Relaxed structures: Pnma CaSnO3(001) on P63/m Si3N4(10-10)

1 cell of CaSnO3(001) on 2 of Si3N4(10-10), with [100] along [0001]; the film is strained by +2.2% and −3.7% in the plane and +0.6% along its normal. The learned potential PET-MAD placed the film on the substrate, for up to three pairs of terminations. DFT then relaxed up to 6 Å on each side of the interface, with the rest of the substrate held and the rest of the film rigid, and the same atoms of each slab alone.

The interface (14 Ca, 48 N, 42 O, 36 Si and 14 Sn atoms), relaxed in r2SCAN+rVV10:
154
Lattice="5.8054 0 0 0 7.5971 0 0 0 51.84" pbc="T T F"
N 2.179 3.792 6.733
N 5.082 3.792 6.733
N 2.175 6.566 6.851
N 5.078 6.566 6.851
Si 0.724 7.366 6.913
Si 3.627 7.366 6.913
N 0.725 1.39 7.035
N 3.628 1.39 7.035
Si 2.177 2.332 7.439
Si 5.08 2.332 7.439
Si 2.178 5.009 7.807
Si 5.08 5.009 7.807
N 0.726 5.274 8.762
N 3.629 5.274 8.762
N 2.177 2.349 9.196
N 5.08 2.349 9.196
Si 0.726 2.409 10.138
Si 3.629 2.409 10.138
Si 0.724 5.399 10.499
Si 3.627 5.399 10.499
N 2.175 6.233 10.941
N 5.078 6.233 10.941
N 0.725 1.015 11.157
N 3.628 1.015 11.157
N 0.725 3.803 11.163
N 3.628 3.803 11.163
Si 2.177 0.215 11.65
Si 5.08 0.215 11.65
Si 0.726 3.583 12.885
Si 3.628 3.583 12.885
N 2.177 0 13.364
N 5.08 0 13.364
N 2.177 2.776 13.385
N 5.08 2.776 13.385
N 0.726 5.169 13.586
N 3.628 5.169 13.586
Si 2.177 6.005 14.035
Si 5.08 6.005 14.035
Si 2.177 1.377 14.408
Si 5.08 1.377 14.408
N 0.726 1.406 15.356
N 3.628 1.406 15.356
N 2.177 6.191 15.758
N 5.08 6.191 15.758
Si 0.726 6.22 16.707
Si 3.628 6.22 16.707
Si 0.726 1.592 17.079
Si 3.628 1.592 17.079
N 2.177 2.428 17.529
N 5.08 2.428 17.529
N 0.726 4.821 17.73
N 3.628 4.821 17.73
N 0.726 0 17.75
N 3.628 0 17.75
Si 2.177 4.014 18.229
Si 5.08 4.014 18.229
Si 0.726 7.382 19.465
Si 3.628 7.382 19.465
N 2.177 3.816 19.943
N 5.079 3.818 19.944
N 2.178 6.582 19.977
N 5.079 6.582 19.98
N 0.726 1.384 20.118
N 3.626 1.385 20.11
Si 2.178 2.212 20.58
Si 5.075 2.209 20.576
Si 2.179 5.184 21.017
Si 5.077 5.184 21.021
N 0.728 5.224 21.969
N 3.625 5.222 21.98
N 2.182 2.345 22.295
N 5.069 2.324 22.286
Si 0.72 2.368 23.213
Si 3.629 2.378 23.266
Si 0.728 5.222 23.729
Si 3.626 5.216 23.748
N 3.621 0.865 24.131
N 0.716 0.911 24.2
N 2.171 6.08 24.231
N 5.086 6.06 24.231
N 0.686 3.639 24.322
N 3.652 3.648 24.391
Si 5.06 0.111 24.65
Si 2.18 0.132 24.683
O 5.089 0.221 26.307
O 2.135 0.313 26.354
Ca 0.462 2.65 26.43
O 1.667 4.421 26.914
Ca 0.728 6.351 27.557
Sn 3.638 0.549 27.704
Sn 3.444 4.372 27.721
O 3.991 2.461 27.896
O 5.233 4.815 28.736
O 5.139 0.016 28.917
O 2.321 7.559 29.125
O 2.559 4.604 29.53
O 0.993 2.377 29.718
Sn 0.675 0.528 30.401
Sn 0.695 4.279 30.353
Ca 3.939 6.203 30.391
Ca 3.286 2.476 30.49
O 0.479 6.204 31.001
O 4.757 0.94 31.515
O 4.802 3.883 31.512
O 1.859 0.908 32.077
O 1.861 3.885 32.076
O 3.344 6.196 32.56
Ca 0.357 2.398 33.095
Sn 3.59 0.498 33.173
Sn 3.591 4.297 33.173
Ca 1.019 6.196 33.25
O 3.837 2.398 33.786
O 5.321 0.086 34.27
O 5.321 4.709 34.27
O 2.418 0.085 34.846
O 2.418 4.709 34.847
O 0.936 2.398 35.33
Sn 0.688 0.499 35.943
Sn 0.689 4.296 35.943
Ca 3.922 6.196 35.866
Ca 3.26 2.397 36.021
O 0.441 6.196 36.555
O 4.764 0.909 37.041
O 4.762 3.886 37.039
O 1.859 0.908 37.617
O 1.861 3.885 37.617
O 3.344 6.196 38.101
Ca 0.357 2.398 38.636
Sn 3.59 0.498 38.714
Sn 3.591 4.297 38.714
Ca 1.019 6.196 38.791
O 3.837 2.398 39.326
O 5.321 0.086 39.81
O 5.321 4.709 39.811
O 2.378 0.073 40.369
O 2.379 4.722 40.37
O 0.919 2.397 40.892
Ca 3.871 6.197 41.414
Sn 0.674 0.497 41.509
Ca 3.2 2.398 41.497
Sn 0.674 4.297 41.51
O 0.382 6.196 42.152
O 4.631 0.835 42.389
O 4.633 3.957 42.391
O 1.919 0.843 43.166
O 1.922 3.953 43.167
Sn 3.777 0.587 44.195
Sn 3.778 4.208 44.196
O 3.199 6.197 44.219
Ca 0.841 6.199 44.399
Ca 0.878 2.4 44.654
O 3.215 2.397 45.003
O 5.509 0.443 45.108
O 5.51 4.354 45.11

The strained slab of Pnma CaSnO3(001) alone (14 Ca, 42 O and 14 Sn atoms), relaxed in r2SCAN+rVV10:
70
Lattice="5.8054 0 0 0 7.5971 0 0 0 32" pbc="T T F"
O 1.654 0.567 6.843
O 1.655 4.254 6.842
O 3.932 6.209 6.957
Ca 0.477 6.209 7.288
Ca 0.507 2.412 7.537
O 3.951 2.41 7.735
Sn 3.38 0.423 7.756
Sn 3.38 4.396 7.756
O 5.233 0.17 8.777
O 5.234 4.648 8.775
O 2.52 0.167 9.555
O 2.521 4.652 9.555
O 0.974 2.41 9.79
Sn 0.677 0.512 10.433
Sn 0.677 4.307 10.433
Ca 3.961 6.209 10.443
Ca 3.279 2.41 10.542
O 0.425 6.208 11.047
O 4.776 0.935 11.57
O 4.776 3.884 11.57
O 1.834 0.92 12.132
O 1.836 3.897 12.132
O 3.319 6.208 12.616
Sn 3.565 0.51 13.228
Ca 0.332 2.41 13.151
Sn 3.566 4.309 13.229
Ca 0.994 6.208 13.306
O 3.812 2.41 13.841
O 5.296 0.098 14.325
O 5.296 4.721 14.326
O 2.393 0.097 14.901
O 2.393 4.721 14.903
O 0.91 2.41 15.386
Ca 3.897 6.208 15.921
Sn 0.662 0.511 15.998
Sn 0.664 4.308 15.999
Ca 3.235 2.41 16.077
O 0.416 6.208 16.611
O 4.739 0.921 17.096
O 4.737 3.898 17.095
O 1.834 0.92 17.673
O 1.836 3.897 17.673
O 3.319 6.208 18.157
Ca 0.332 2.41 18.691
Sn 3.565 0.51 18.769
Sn 3.566 4.309 18.77
Ca 0.994 6.208 18.846
O 3.812 2.41 19.382
O 5.296 0.098 19.866
O 5.296 4.721 19.866
O 2.353 0.085 20.424
O 2.354 4.734 20.425
O 0.894 2.41 20.947
Ca 3.846 6.209 21.47
Sn 0.648 0.509 21.565
Ca 3.175 2.411 21.553
Sn 0.649 4.309 21.566
O 0.356 6.208 22.208
O 4.606 0.847 22.444
O 4.607 3.97 22.447
O 1.894 0.855 23.222
O 1.897 3.965 23.222
Sn 3.752 0.599 24.25
Sn 3.753 4.22 24.252
O 3.174 6.209 24.275
Ca 0.816 6.211 24.454
Ca 0.853 2.412 24.71
O 3.189 2.41 25.059
O 5.484 0.455 25.164
O 5.484 4.366 25.166
